Relaxed structures from a DFT study of these cases:
- a Ga vacancy with added 3 H near the interface of amorphous HfO2 on amorphous InGa3Zn2O8
- a Ga vacancy near the interface of amorphous HfO2 on amorphous InGa3Zn2O8

They can include metastable forms and reference structures, such as a clean host or a free molecule. Learned potentials proposed many of the starting structures, and made any amorphous part.

A periodic cell (Ga29H3Hf40In10O160Zn20), relaxed in r2SCAN:
262
Lattice="11 0 0 0 11 0 0 0 25.96" pbc="T T T"
O 6.285 8.38 0
Ga 0.858 4.84 0.187
O 0.628 1.329 0.375
Ga 1.805 9.347 0.544
O 4.51 5.732 0.723
O 4.277 10.98 0.656
O 0.525 8.044 0.815
O 10.263 5.822 0.946
O 3.442 8.447 0.902
Zn 4.763 1.88 0.983
In 9.733 2.426 1.089
O 7.682 9.958 1.319
Zn 7.275 0.847 1.717
O 1.824 5.496 1.674
O 7.17 5.85 1.699
Zn 7.07 7.958 1.782
In 9.776 9.802 1.821
O 1.034 10.355 1.928
Ga 1.397 1.281 2.129
O 6.21 2.607 2.14
Zn 5.706 4.564 2.08
Ga 4.492 9.761 2.088
O 3.152 2.015 2.177
Ga 0.498 6.76 2.266
O 9.022 7.77 2.32
O 0.582 3.021 2.385
O 9.332 0.847 2.465
O 8.88 3.704 2.542
Ga 8.886 5.589 2.518
In 3.459 6.754 2.452
Zn 2.624 3.83 2.697
O 5.22 8.062 2.849
O 5.758 0.044 2.987
O 1.702 7.838 3.154
O 4.235 4.892 3.371
O 3.331 10.146 3.472
Zn 7.545 2.855 3.628
O 10.58 5.78 3.555
Zn 4.04 0.992 3.701
Ga 1.488 9.643 3.728
Ga 0.163 4.056 3.895
O 10.307 9.62 3.966
O 1.168 0.737 4.058
O 8.158 6.029 4.269
In 10.078 0.777 4.498
In 9.052 7.926 4.48
Ga 6.736 10.63 4.47
O 1.9 4.258 4.561
Ga 5.441 7.856 4.703
O 7.091 8.863 4.673
O 8.012 0.954 4.932
O 3.467 6.891 4.876
O 10.231 2.944 5.027
O 6.609 3.543 5.11
Ga 3.463 5.042 5.165
O 3.678 1.925 5.282
Ga 7.229 5.176 5.559
O 1.616 9.314 5.596
O 5.89 6.409 5.709
O 5.88 0.207 5.994
In 1.899 1.173 6.022
Ga 2.757 8.017 6.133
Zn 5.057 2.878 6.161
O 4.578 8.676 6.336
O 9.699 7.883 6.439
O 10.793 0.284 6.534
Zn -0.001 9.272 6.685
Ga 7.465 1.089 6.768
Ga 10.45 3.368 6.801
O 4.074 4.505 6.837
Ga 4.742 10.354 7.125
O 1.038 2.574 7.316
O 10.567 5.11 7.267
O 7.95 5.183 7.284
Zn 5.657 7.22 7.396
O 3.034 10.982 7.416
O 6.303 2.296 7.567
O 9.083 2.284 7.569
Ga 9.178 6.58 7.663
O 2.051 7.44 7.723
O 8.312 10.728 7.792
Ga 9.945 0.584 8.209
O 7.382 7.616 8.267
Zn 0.871 5.92 8.353
O 5.77 10.372 8.639
In 7.678 3.584 8.65
O 0.369 9.839 8.664
Ga 4.193 4.648 8.769
Ga 7.447 9.396 8.85
O 4.553 6.636 8.868
Ga 2.186 10.308 8.918
Zn 1.756 2.645 9.015
O 3.756 2.849 9.147
O 10.298 6.954 9.112
Zn 5.44 1.518 9.163
Ga 2.864 7.377 9.454
O 6.001 4.583 9.586
O 2.389 5.459 9.614
O 3.472 9.165 9.594
Ga 10.705 8.582 9.942
O 1.944 0.757 9.981
O 9.901 1.008 10.04
O 7.173 1.998 10.06
In 6.336 6.629 10.136
O 8.955 9.293 10.134
O 8.791 4.101 10.502
O 6.452 8.815 10.505
O 1.359 7.858 10.616
H 8.783 5.083 10.662
Ga 4.883 9.886 10.667
O 4.847 0.712 10.794
O 1.138 3.137 10.757
Ga 8.313 0.919 11.02
H 10.622 5.96 11.014
Zn 0.471 0.433 11.14
O 8.219 6.611 11.099
In 3.296 1.98 11.203
Ga 1.885 4.783 11.416
Zn 7.085 3.372 11.514
O 0.023 5.339 11.644
O 3.575 4.007 11.702
Ga 7.981 8.864 11.674
O 5.1 6.697 11.836
O 0.091 9.631 11.895
In 10.226 3.2 11.981
H 8.03 6.437 12.036
O 7.714 10.666 12.237
O 4.564 9.407 12.403
O 8.298 2.096 12.507
Ga 4.738 5.091 12.523
Ga 1.156 8.098 12.495
O 10.945 1.347 12.797
O 2.14 6.363 12.839
O 2.782 0.951 12.94
O 6.273 4.189 12.961
O 7.651 8.028 13.244
Zn 5.707 8.063 13.176
O 1.289 3.778 13.281
O 10.623 7.434 13.416
Zn 10.393 10.454 13.48
Zn 3.48 10.251 13.637
O 9.719 4.246 13.786
Hf 0.275 5.562 13.871
Hf 7.415 0.841 14.097
Hf 1.518 1.986 14.072
O 2.127 8.661 14.071
O 4.324 5.269 14.375
Zn 8.991 7.497 14.563
O 5.718 2.059 14.68
Hf 3.194 6.95 14.709
O 8.935 10.7 14.735
Hf 5.785 4.055 15.027
O 4.946 7.966 14.954
O 0.568 10.878 15.064
O 8.45 2.163 15.337
O 6.135 10.639 15.267
O 1.677 5.687 15.373
O 2.98 2.441 15.487
O 3.343 10.582 15.544
O 7.367 5.097 15.583
O 10.099 5.976 15.619
O 0.321 2.301 15.704
Hf 9.179 4.102 15.803
Hf 9.94 0.885 16.106
Hf 4.594 1.037 16.099
O 7.968 7.967 16.114
Hf 1.584 9.498 16.144
Hf 6.163 8.893 16.434
O 2.71 7.697 16.6
O 0.006 8.146 16.686
O 5.423 3.944 17.004
Hf 1.814 3.025 17.137
O 10.971 4.161 17.079
Hf 0.708 6.248 17.09
O 5.486 7.19 17.531
O 10.127 10.411 17.493
O 5.933 1.21 17.605
O 8.449 4.285 17.701
Hf 9.143 8.525 17.732
Hf 6.856 5.635 17.794
O 3.492 1.912 17.882
O 9.507 1.855 17.883
O 7.497 9.72 17.907
O 2.161 10.118 17.889
O 2.201 4.848 18.015
O 4.955 9.706 17.961
Hf 3.689 8.088 18.437
O 1.034 1.792 18.521
O 8.246 6.868 18.65
Hf 5.274 2.857 18.791
Hf 10.05 3.667 18.901
O 10.756 5.791 18.908
O 1.653 7.526 18.974
Hf 6.399 10.949 19.223
Hf 10.061 0.433 19.252
Hf 2.665 0.525 19.308
O 6.066 4.784 19.403
O 10.138 8.464 19.536
O 3.838 6.475 19.68
O 6.911 2.106 19.785
Hf 1.779 5.634 19.922
O 4.617 0.944 19.985
O 3.238 9.429 20.095
O 8.356 10.822 20.127
O 0.769 10.808 20.169
O 0.725 3.912 20.314
O 8.839 4.546 20.25
O 4.186 3.453 20.426
Hf 9.463 6.519 20.435
O 9.849 2.102 20.459
Hf 0.972 8.79 20.512
O 6.134 9.761 20.941
O 2.35 1.63 21.122
Hf 4.74 5.33 21.177
Hf 7.615 3.256 21.279
O 0.408 6.807 21.263
O 8.047 7.697 21.302
Hf 0.545 2.307 21.537
O 2.654 5.595 21.745
Hf 8.1 9.638 21.81
Hf 4.36 9.051 21.862
O 10.267 9.484 21.928
Hf 4.202 2.016 21.993
O 6.638 4.903 21.97
O 5.295 7.187 22.013
O 2.275 8.445 22.156
O 6.223 2.14 22.491
O 9.142 5.725 22.456
O 4.209 10.968 22.513
O 8.699 2.819 22.934
O 4.239 3.975 22.896
Hf 7.239 6.678 22.936
O 0.467 3.489 23.127
Hf 1.622 6.764 23.077
O 0.422 0.938 23.225
O 7.21 8.703 23.492
O 8.665 10.768 23.493
Hf 10.657 10.153 23.742
Hf 9.64 4.394 23.875
O 3.159 1.718 24.015
O 0.307 8.199 23.96
O 4.277 8.925 24.009
Hf 7.099 2.193 24.397
O 3.097 6.36 24.4
O 0.306 5.789 24.514
O 5.79 5.959 24.453
Hf 3.914 10.863 24.552
O 6.059 0.306 24.676
Hf 1.26 2.18 24.662
O 8.476 6.549 24.722
Hf 4.136 4.476 24.785
O 1.911 10.285 24.943
O 8.015 3.922 25.055
Hf 7.488 9.958 25.152
Hf 4.63 7.452 25.349
O 5.415 2.994 25.396
Hf 10.179 7.353 25.396
O 10.661 3.491 25.521
O 2.322 3.82 25.47
O 9.593 9.41 25.509
Zn 7.186 5.477 25.802
O 8.197 1.271 25.881

A periodic cell (Ga29H3Hf40In10O160Zn20), relaxed in r2SCAN:
262
Lattice="11 0 0 0 11 0 0 0 25.96" pbc="T T T"
O 6.273 8.386 0.006
Ga 0.858 4.845 0.18
O 0.623 1.326 0.369
Ga 1.8 9.348 0.538
O 4.506 5.734 0.731
O 4.261 10.979 0.661
O 0.508 8.058 0.828
O 10.262 5.823 0.946
O 3.431 8.444 0.904
Zn 4.759 1.877 0.978
In 9.736 2.423 1.083
O 7.68 9.957 1.324
Zn 7.272 0.847 1.709
O 1.818 5.493 1.676
O 7.168 5.842 1.698
Zn 7.065 7.952 1.771
In 9.777 9.804 1.808
O 1.044 10.36 1.928
Ga 1.398 1.275 2.12
O 6.207 2.604 2.137
Zn 5.694 4.561 2.061
Ga 4.479 9.754 2.085
O 3.151 2.009 2.182
Ga 0.493 6.759 2.265
O 9.014 7.761 2.31
O 0.584 3.01 2.385
O 9.333 0.848 2.463
O 8.889 3.702 2.542
Ga 8.884 5.586 2.512
In 3.452 6.744 2.451
Zn 2.616 3.824 2.691
O 5.211 8.053 2.843
O 5.751 0.038 2.977
O 1.697 7.833 3.157
O 4.231 4.873 3.371
O 3.33 10.131 3.484
Zn 7.541 2.859 3.609
O 10.579 5.776 3.555
Zn 4.033 0.981 3.699
Ga 1.48 9.637 3.725
Ga 0.157 4.048 3.888
O 10.306 9.621 3.948
O 1.163 0.726 4.066
O 8.157 6.016 4.271
Ga 6.741 10.618 4.446
In 10.078 0.772 4.492
In 9.05 7.924 4.452
O 1.895 4.234 4.564
Ga 5.437 7.844 4.687
O 7.085 8.851 4.669
O 8.018 0.936 4.925
O 3.441 6.862 4.874
O 10.235 2.938 5.032
O 6.622 3.508 5.118
Ga 3.46 5.018 5.161
O 3.675 1.879 5.302
Ga 7.216 5.157 5.547
O 1.597 9.302 5.598
O 5.865 6.382 5.679
O 5.874 0.209 5.963
In 1.885 1.145 6.024
Ga 2.736 7.999 6.114
Zn 5.059 2.845 6.154
O 4.565 8.655 6.311
O 9.706 7.887 6.396
O 10.776 0.272 6.564
Ga 7.447 1.096 6.741
Zn 10.993 9.268 6.712
Ga 10.469 3.382 6.798
O 4.08 4.464 6.827
Ga 4.732 10.345 7.067
O 1.051 2.573 7.306
O 10.527 5.124 7.274
O 7.905 5.198 7.288
Zn 5.685 7.214 7.365
O 3.02 10.922 7.414
O 6.303 2.285 7.575
O 9.086 2.316 7.564
Ga 9.124 6.614 7.604
O 2.046 7.424 7.724
O 8.271 10.758 7.804
Ga 9.896 0.634 8.201
O 7.38 7.661 8.216
Zn 0.802 5.941 8.372
O 5.702 10.333 8.613
In 7.687 3.582 8.665
Ga 4.229 4.586 8.745
O 0.413 9.772 8.691
O 4.596 6.588 8.829
Ga 7.401 9.417 8.86
Ga 2.206 10.246 8.924
Zn 1.827 2.537 8.984
O 10.198 7.041 9.076
Zn 5.496 1.427 9.169
O 3.8 2.792 9.158
Ga 2.925 7.268 9.394
O 6.013 4.557 9.589
O 2.387 5.412 9.558
O 3.354 9.05 9.755
O 2.039 0.704 9.983
O 9.918 0.987 10.029
Ga 10.642 8.656 9.985
O 7.21 1.977 10.06
In 6.353 6.594 10.148
O 8.906 9.36 10.157
H 8.949 6.84 10.253
O 6.41 8.799 10.502
O 8.785 4.117 10.558
O 1.087 3.003 10.699
O 1.163 7.593 10.694
Ga 4.836 9.813 10.748
O 4.909 0.639 10.821
H 8.849 5.074 10.779
H 0.709 6.691 10.932
Ga 8.336 0.88 11.038
O 8.278 6.77 10.97
Zn 0.525 0.531 11.123
In 3.382 1.928 11.228
Ga 1.828 4.603 11.334
Zn 7.095 3.347 11.54
O 0.199 5.399 11.648
O 3.552 3.997 11.655
Ga 7.942 8.787 11.693
O 5.101 6.676 11.808
O 0.187 9.645 11.843
In 10.242 3.238 11.99
O 7.731 10.632 12.255
O 8.306 2.076 12.512
Ga 4.673 5.099 12.531
O 4.508 9.347 12.47
Ga 1.155 8.169 12.658
O 10.949 1.351 12.789
O 6.189 4.143 12.932
O 2.818 0.93 12.952
O 2.212 6.538 12.966
Zn 5.688 8.004 13.208
O 1.361 3.728 13.297
O 7.605 8.042 13.296
Zn 10.393 10.482 13.443
O 10.62 7.471 13.467
Zn 3.512 10.248 13.74
O 9.758 4.255 13.77
Hf 0.335 5.566 13.8
Hf 7.423 0.827 14.104
Hf 1.537 1.946 14.097
O 2.103 8.749 14.213
O 4.338 5.299 14.386
Zn 8.933 7.406 14.552
O 5.732 2.061 14.681
O 8.957 10.698 14.737
Hf 3.191 6.97 14.779
Hf 5.799 4.061 15.012
O 4.941 7.998 14.992
O 0.581 10.916 15.047
O 8.459 2.165 15.33
O 6.135 10.646 15.281
O 1.688 5.656 15.383
O 2.989 2.452 15.499
O 7.389 5.095 15.546
O 10.113 5.969 15.598
O 3.335 10.624 15.623
O 0.314 2.328 15.704
Hf 9.208 4.106 15.786
Hf 9.95 0.898 16.103
Hf 4.606 1.067 16.116
O 7.954 7.926 16.149
Hf 1.523 9.525 16.203
Hf 6.177 8.903 16.451
O 2.665 7.714 16.654
O 10.989 8.134 16.701
O 5.439 3.955 16.992
Hf 1.822 3.045 17.14
O 10.973 4.164 17.095
Hf 0.696 6.237 17.07
O 5.48 7.201 17.538
O 10.226 10.413 17.475
O 5.947 1.229 17.618
O 8.458 4.302 17.684
Hf 9.154 8.531 17.733
Hf 6.867 5.661 17.777
O 9.502 1.847 17.886
O 3.506 1.941 17.898
O 7.549 9.776 17.885
O 2.198 10.105 17.941
O 2.201 4.863 18.026
O 4.999 9.71 18.008
O 1.047 1.796 18.515
Hf 3.68 8.123 18.458
O 8.251 6.886 18.665
Hf 5.29 2.882 18.79
Hf 10.041 3.672 18.901
O 10.756 5.809 18.912
O 1.652 7.558 19.024
Hf 10.066 0.428 19.249
Hf 6.41 10.963 19.227
Hf 2.677 0.547 19.318
O 6.07 4.816 19.387
O 10.132 8.497 19.547
O 3.836 6.494 19.684
O 6.923 2.13 19.793
Hf 1.772 5.655 19.922
O 4.632 0.961 19.997
O 3.254 9.453 20.128
O 8.361 10.835 20.14
O 0.774 10.836 20.189
O 0.719 3.923 20.314
O 8.838 4.558 20.252
O 9.856 2.103 20.45
O 4.205 3.468 20.428
Hf 9.463 6.53 20.438
Hf 0.97 8.813 20.535
O 6.144 9.774 20.951
O 2.362 1.649 21.13
Hf 4.738 5.347 21.168
Hf 7.62 3.271 21.287
O 0.396 6.821 21.28
O 8.054 7.707 21.317
Hf 0.549 2.312 21.527
O 2.653 5.606 21.746
Hf 8.102 9.65 21.817
Hf 4.371 9.065 21.87
O 10.271 9.496 21.943
Hf 4.214 2.028 21.991
O 6.634 4.914 21.967
O 5.296 7.197 22.021
O 2.276 8.456 22.173
O 6.23 2.15 22.502
O 9.132 5.723 22.467
O 4.22 10.982 22.524
O 8.708 2.814 22.935
O 4.237 3.981 22.896
Hf 7.233 6.687 22.939
O 0.471 3.492 23.125
Hf 1.621 6.773 23.076
O 0.424 0.945 23.224
O 7.195 8.716 23.495
O 8.662 10.775 23.505
Hf 10.661 10.164 23.754
Hf 9.649 4.388 23.867
O 3.162 1.727 24.026
O 0.307 8.207 23.972
O 4.271 8.932 24.02
Hf 7.102 2.199 24.401
O 3.091 6.359 24.408
O 0.302 5.795 24.514
O 5.783 5.961 24.459
Hf 3.911 10.87 24.555
O 6.058 0.315 24.695
Hf 1.261 2.184 24.658
O 8.46 6.584 24.732
Hf 4.133 4.478 24.78
O 1.904 10.29 24.94
O 8.018 3.932 25.048
Hf 7.483 9.959 25.152
Hf 4.622 7.454 25.348
O 5.418 3.002 25.403
Hf 10.174 7.356 25.397
O 10.663 3.493 25.521
O 2.322 3.824 25.474
O 9.59 9.419 25.516
Zn 7.187 5.483 25.797
O 8.201 1.28 25.887

A periodic cell (Ga29H3Hf40In10O160Zn20), relaxed in r2SCAN:
262
Lattice="11 0 0 0 11 0 0 0 25.96" pbc="T T T"
O 6.282 8.389 0.005
Ga 0.863 4.843 0.189
O 0.632 1.336 0.38
Ga 1.808 9.358 0.55
O 4.513 5.738 0.731
O 4.279 10.989 0.66
O 0.51 8.071 0.828
O 10.271 5.832 0.947
O 3.443 8.455 0.907
Zn 4.77 1.888 0.985
In 9.737 2.438 1.092
O 7.693 9.964 1.316
Zn 7.282 0.855 1.712
O 1.829 5.509 1.674
O 7.176 5.859 1.703
Zn 7.075 7.968 1.781
In 9.787 9.812 1.817
O 1.047 10.371 1.937
Ga 1.406 1.295 2.13
O 6.217 2.621 2.141
Zn 5.707 4.576 2.08
Ga 4.496 9.772 2.091
O 3.16 2.029 2.178
Ga 0.505 6.775 2.266
O 9.024 7.78 2.325
O 0.588 3.035 2.385
O 9.338 0.859 2.466
Ga 8.89 5.606 2.526
In 3.464 6.764 2.459
O 8.892 3.72 2.55
Zn 2.631 3.842 2.701
O 5.224 8.074 2.854
O 5.768 0.058 2.982
O 1.709 7.853 3.154
O 4.239 4.904 3.378
O 3.343 10.161 3.48
Zn 7.548 2.873 3.626
O 10.587 5.798 3.556
Zn 4.05 1.007 3.703
Ga 1.5 9.659 3.733
Ga 0.165 4.072 3.891
O 10.312 9.643 3.966
O 1.176 0.76 4.064
O 8.169 6.046 4.283
In 10.087 0.801 4.497
In 9.056 7.95 4.477
Ga 6.747 10.65 4.466
O 1.901 4.266 4.564
Ga 5.443 7.875 4.707
O 7.095 8.883 4.681
O 8.022 0.977 4.931
O 3.462 6.899 4.884
O 10.24 2.973 5.041
O 6.617 3.558 5.113
Ga 3.464 5.051 5.17
O 3.688 1.96 5.273
Ga 7.228 5.194 5.566
O 1.62 9.325 5.598
O 5.887 6.424 5.71
O 5.88 0.24 5.98
In 1.904 1.231 6.02
Ga 2.751 8.024 6.138
Zn 5.068 2.896 6.166
O 4.574 8.693 6.335
O 9.73 7.911 6.425
O 10.805 0.328 6.541
Zn 0.007 9.318 6.684
Ga 7.465 1.117 6.762
Ga 10.458 3.416 6.811
O 4.076 4.516 6.84
Ga 4.744 10.378 7.106
O 1.051 2.628 7.324
O 7.947 5.207 7.294
O 10.558 5.157 7.301
O 3.041 0.016 7.401
Zn 5.661 7.244 7.398
O 6.316 2.323 7.573
O 9.099 2.334 7.588
Ga 9.169 6.622 7.628
O 2.04 7.454 7.732
O 8.324 10.771 7.786
Ga 9.948 0.637 8.211
O 7.398 7.67 8.211
Zn 0.855 5.955 8.396
O 5.777 10.407 8.616
In 7.683 3.608 8.677
O 0.392 9.87 8.66
Ga 4.196 4.654 8.769
Ga 7.447 9.432 8.837
O 4.555 6.647 8.867
Ga 2.208 10.334 8.904
Zn 1.77 2.66 9.025
O 3.771 2.852 9.148
O 10.235 7.022 9.148
Zn 5.466 1.509 9.164
Ga 2.871 7.389 9.453
O 6 4.597 9.585
O 2.386 5.465 9.62
O 3.48 9.179 9.583
O 1.972 0.77 9.983
O 9.923 1.034 10.049
Ga 10.731 8.677 9.974
O 7.199 1.992 10.063
In 6.33 6.632 10.143
O 8.946 9.358 10.132
H 8.908 6.88 10.205
O 6.437 8.817 10.48
O 8.754 4.12 10.58
O 1.362 7.85 10.608
Ga 4.882 9.885 10.681
O 4.877 0.709 10.805
O 1.138 3.135 10.767
H 8.726 5.08 10.813
Ga 8.325 0.877 11.018
H 10.666 5.981 11.049
O 8.277 6.753 10.95
Zn 0.502 0.465 11.148
In 3.329 1.982 11.203
Ga 1.897 4.778 11.431
Zn 7.09 3.318 11.557
O 3.589 4.008 11.693
O 0.032 5.323 11.656
Ga 7.97 8.809 11.661
O 5.128 6.68 11.846
O 0.102 9.629 11.857
In 10.232 3.174 11.992
O 7.697 10.64 12.233
O 4.535 9.374 12.398
O 8.326 2.054 12.513
Ga 4.755 5.077 12.53
Ga 1.169 8.082 12.492
O 10.975 1.333 12.818
O 2.149 6.353 12.831
O 2.81 0.951 12.938
O 6.246 4.121 12.983
Zn 5.709 8.058 13.186
O 1.313 3.777 13.291
O 7.63 8.067 13.265
O 10.632 7.431 13.406
Zn 10.396 10.43 13.467
Zn 3.479 10.239 13.643
O 9.745 4.207 13.799
Hf 0.271 5.555 13.872
Hf 7.425 0.807 14.095
Hf 1.559 1.991 14.076
O 2.13 8.647 14.067
O 4.318 5.259 14.373
Zn 8.95 7.45 14.523
O 5.737 2.029 14.703
Hf 3.195 6.94 14.709
O 8.94 10.676 14.732
Hf 5.753 4.024 15.045
O 4.942 7.953 14.961
O 0.553 10.819 15.054
O 8.477 2.142 15.334
O 6.134 10.612 15.27
O 1.673 5.682 15.369
O 3.03 2.456 15.487
O 3.328 10.579 15.542
O 7.343 5.069 15.585
O 10.082 5.967 15.607
O 0.393 2.232 15.731
Hf 9.154 4.094 15.798
Hf 9.957 0.861 16.1
Hf 4.606 1.006 16.109
O 7.968 7.932 16.119
Hf 1.58 9.476 16.15
Hf 6.171 8.869 16.433
O 2.715 7.684 16.603
O 0.009 8.123 16.698
O 5.415 3.937 17.026
Hf 1.832 3.006 17.142
O 10.966 4.137 17.056
Hf 0.7 6.224 17.086
O 5.486 7.176 17.541
O 10.126 10.393 17.493
O 5.947 1.2 17.612
O 8.447 4.27 17.707
Hf 9.144 8.503 17.728
Hf 6.853 5.619 17.802
O 9.524 1.839 17.877
O 3.498 1.885 17.883
O 4.953 9.7 17.949
O 7.499 9.7 17.907
O 2.155 10.108 17.894
O 2.194 4.836 18.013
Hf 3.691 8.078 18.438
O 1.046 1.792 18.545
O 8.246 6.851 18.658
Hf 5.277 2.839 18.802
Hf 10.058 3.653 18.895
O 10.756 5.773 18.904
O 1.658 7.516 18.98
Hf 6.404 10.934 19.22
Hf 10.064 0.421 19.25
Hf 2.669 0.511 19.314
O 6.078 4.767 19.419
O 10.139 8.447 19.537
O 3.841 6.458 19.677
O 6.918 2.094 19.792
Hf 1.782 5.625 19.924
O 4.623 0.935 19.989
O 3.247 9.42 20.095
O 8.358 10.81 20.123
O 0.771 10.796 20.173
O 0.728 3.905 20.319
O 8.852 4.534 20.255
O 4.183 3.445 20.429
Hf 9.464 6.509 20.437
O 9.854 2.089 20.456
Hf 0.971 8.778 20.51
O 6.135 9.75 20.938
O 2.355 1.614 21.13
Hf 4.742 5.323 21.181
Hf 7.617 3.255 21.278
O 0.409 6.796 21.264
O 8.05 7.689 21.307
Hf 0.55 2.297 21.532
O 2.658 5.591 21.747
Hf 8.1 9.631 21.809
Hf 4.364 9.046 21.865
O 10.266 9.475 21.93
Hf 4.206 2.011 21.997
O 6.641 4.901 21.978
O 5.293 7.181 22.015
O 2.277 8.441 22.154
O 6.225 2.139 22.495
O 9.141 5.722 22.465
O 4.218 10.964 22.518
O 8.703 2.813 22.932
O 4.242 3.972 22.9
Hf 7.238 6.677 22.941
O 0.473 3.481 23.126
Hf 1.626 6.762 23.077
O 0.424 0.935 23.228
O 7.198 8.706 23.488
O 8.665 10.765 23.489
Hf 10.658 10.151 23.739
Hf 9.651 4.383 23.867
O 3.165 1.716 24.017
O 0.319 8.201 23.965
O 4.275 8.923 24.014
Hf 7.102 2.199 24.398
O 3.099 6.359 24.404
O 0.309 5.79 24.513
O 5.791 5.961 24.461
Hf 3.919 10.862 24.555
O 6.066 0.31 24.683
Hf 1.266 2.179 24.663
O 8.47 6.58 24.73
Hf 4.139 4.479 24.785
O 1.916 10.293 24.948
O 8.019 3.935 25.045
Hf 7.491 9.957 25.148
O 5.42 2.999 25.398
Hf 10.184 7.355 25.395
Hf 4.63 7.454 25.355
O 10.666 3.495 25.522
O 2.326 3.821 25.472
O 9.595 9.416 25.503
Zn 7.197 5.486 25.806
O 8.204 1.286 25.883
